Relaxed structures: P63/mmc Cr2AlC(10-10) on Im-3m W(110)

1 cell of Cr2AlC(10-10) on 5 of W(110), with [1-210] along [1-1-1]; the film is strained by +4.2% and −4.9% in the plane and +1.1% along its normal. The learned potential PET-MAD placed the film on the substrate, for up to three pairs of terminations. DFT then relaxed up to 6 Å on each side of the interface, with the rest of the substrate held and the rest of the film rigid, and the same atoms of each slab alone.

The interface (10 Al, 10 C, 20 Cr and 30 W atoms), relaxed in r2SCAN+rVV10:
70
Lattice="2.7356 0 0 0.9119 12.8959 0 0 0 38.4" pbc="T T F"
W 0.913 1.292 6.762
W 2.737 3.871 6.762
W 1.825 6.451 6.762
W 0.913 9.03 6.762
W 2.737 11.609 6.762
W 0.001 0.001 8.913
W 1.825 2.58 8.913
W 0.913 5.16 8.913
W 2.737 7.739 8.913
W 1.825 10.318 8.913
W 0.912 1.29 11.141
W 2.736 3.869 11.141
W 1.824 6.448 11.141
W 0.912 9.027 11.141
W 2.736 11.606 11.141
W 1.828 2.55 13.339
W 0.907 5.189 13.34
W 2.742 7.776 13.384
W 1.823 10.317 13.427
W 3.64 12.858 13.384
W 2.735 3.87 15.454
W 0.9 1.215 15.584
W 1.834 6.525 15.584
W 0.93 9.048 15.724
W 2.716 11.589 15.724
W 1.809 2.567 17.603
W 0.924 5.175 17.604
W 1.823 10.319 17.943
W 2.787 7.751 18.047
W 3.594 12.887 18.045
Al 2.732 3.871 19.539
Cr 1.13 1.726 19.85
Cr 1.6 6.016 19.853
C 2.471 0.461 20.279
C 2.995 7.282 20.279
Cr 1.648 8.257 21.192
Cr 1.995 12.388 21.196
Al 1.364 3.876 21.642
Cr 2.506 1.627 22.045
Cr 2.96 6.125 22.048
Al 3.189 10.323 21.965
C 1.11 0.548 22.852
C 1.62 7.206 22.852
Cr 3.005 8.236 23.709
Cr 3.372 12.413 23.71
Al 2.732 3.877 23.823
Cr 1.154 1.709 24.478
Cr 1.576 6.045 24.479
Al 1.821 10.326 24.533
C 2.508 0.654 25.335
C 2.958 7.1 25.336
Al 1.364 3.875 26.109
Cr 1.622 8.2 26.139
Cr 2.024 12.456 26.141
Cr 2.527 1.773 26.93
Cr 2.942 5.985 26.931
Al 3.185 10.32 26.96
C 1.128 0.677 27.766
C 1.604 7.077 27.763
Cr 3.001 8.185 28.586
Cr 3.379 12.463 28.583
Al 2.736 3.879 28.698
Al 1.818 10.32 29.344
Cr 1.122 1.667 29.36
Cr 1.611 6.089 29.355
C 2.447 0.717 30.321
C 3.019 7.032 30.325
Cr 1.684 8.261 30.777
Cr 1.958 12.381 30.772
Al 3.19 10.323 31.694

The strained slab of P63/mmc Cr2AlC(10-10) alone (10 Al, 10 C and 20 Cr atoms), relaxed in r2SCAN+rVV10:
40
Lattice="2.7356 0 0 0.9119 12.8959 0 0 0 25.92" pbc="T T F"
Al 2.73 3.884 6.49
Cr 1.203 1.847 7.494
Cr 1.521 5.921 7.494
C 2.541 0.619 7.935
C 2.919 7.148 7.936
Cr 1.583 8.101 8.888
Cr 2.054 12.563 8.888
Al 1.362 3.884 8.95
Al 3.186 10.332 9.528
Cr 2.544 1.75 9.732
Cr 2.916 6.018 9.733
C 1.142 0.626 10.519
C 1.582 7.142 10.52
Al 2.729 3.884 11.331
Cr 2.982 8.217 11.355
Cr 3.39 12.447 11.354
Cr 1.162 1.745 12.137
Cr 1.562 6.023 12.138
Al 1.818 10.333 12.136
C 2.505 0.661 12.967
C 2.955 7.107 12.967
Al 1.361 3.882 13.74
Cr 1.619 8.207 13.771
Cr 2.021 12.463 13.773
Cr 2.524 1.78 14.562
Cr 2.938 5.991 14.563
Al 3.182 10.327 14.592
C 1.125 0.684 15.398
C 1.601 7.084 15.394
Cr 2.998 8.192 16.218
Cr 3.376 12.47 16.215
Al 2.733 3.885 16.329
Cr 1.119 1.674 16.992
Cr 1.608 6.096 16.986
Al 1.815 10.327 16.975
C 2.444 0.724 17.953
C 3.016 7.039 17.957
Cr 1.681 8.267 18.408
Cr 1.955 12.388 18.404
Al 3.187 10.33 19.326
